Relaxed surfaces of Zr2IrAu3 (Amm2)

Miller indices refer to the conventional cell with roughly a = 5.0 Å, b = 5.0 Å, c = 8.8 Å. A slab's termination, or an adsorbate's site, needn't be the most stable one. Unless it was free, the lattice is the bulk crystal's, which may come from another functional.

A (100) slab (6 Au, 2 Ir and 4 Zr atoms), relaxed in RPBE with the first 6 atoms held:
12
Lattice="5.0356 0 0 -2.5178 4.4772 0 0 0 22.5598" pbc="T T F"
Au 2.518 0.613 6.125
Zr 0 2.158 6.247
Ir 2.518 3.445 6.502
Au 0 0.697 8.77
Zr 2.518 2.23 8.77
Au 0 3.68 8.77
Au 2.518 0.611 11.288
Zr 0 2.187 11.334
Ir 2.518 3.452 11.288
Zr 2.518 2.358 13.678
Au 0 0.838 13.853
Au 0 3.804 13.923

A (100) slab with CO added as an adsorbate (6 Au, 1 C, 2 Ir, 1 O and 4 Zr atoms), relaxed in RPBE with the first 6 atoms held:
14
Lattice="5.0356 0 0 -2.5178 4.4772 0 0 0 22.5598" pbc="T T F"
Au 0 0.803 6.241
Au 0 3.763 6.158
Zr 2.518 2.322 6.391
Au 2.518 0.603 8.77
Zr 0 2.158 8.77
Ir 2.518 3.439 8.77
Zr 2.513 2.216 11.22
Au -0.003 0.69 11.338
Au -0.005 3.647 11.36
Au 2.474 0.84 13.773
Zr -0.041 2.279 13.872
Ir 2.479 3.779 13.869
C 2.48 3.832 15.723
O 2.487 3.83 16.895

A (100) slab with CO added as an adsorbate (6 Au, 1 C, 2 Ir, 1 O and 4 Zr atoms), relaxed in RPBE with the first 6 atoms held:
14
Lattice="5.0356 0 0 -2.5178 4.4772 0 0 0 22.5598" pbc="T T F"
Au 0 0.803 6.241
Au 0 3.763 6.158
Zr 2.518 2.322 6.391
Au 2.518 0.603 8.77
Zr 0 2.158 8.77
Ir 2.518 3.439 8.77
Zr 2.502 2.219 11.226
Au -0.017 0.688 11.306
Au -0.006 3.607 11.362
Au 2.435 0.767 13.696
Ir 2.337 3.709 13.762
Zr -0.056 2.195 13.99
C -1.871 3.337 15.36
O -0.997 2.854 16.064

A (100) slab (6 Au, 2 Ir and 4 Zr atoms), relaxed in RPBE with the first 6 atoms held:
12
Lattice="5.0356 0 0 -2.5178 4.4772 0 0 0 22.5598" pbc="T T F"
Au 0 0.803 6.241
Au 0 3.763 6.158
Zr 2.518 2.322 6.391
Au 2.518 0.603 8.77
Zr 0 2.158 8.77
Ir 2.518 3.439 8.77
Au 0 0.721 11.279
Zr 2.518 2.198 11.302
Au 0 3.658 11.344
Ir 2.517 3.452 13.542
Zr 0 2.149 13.835
Au 2.518 0.62 13.945
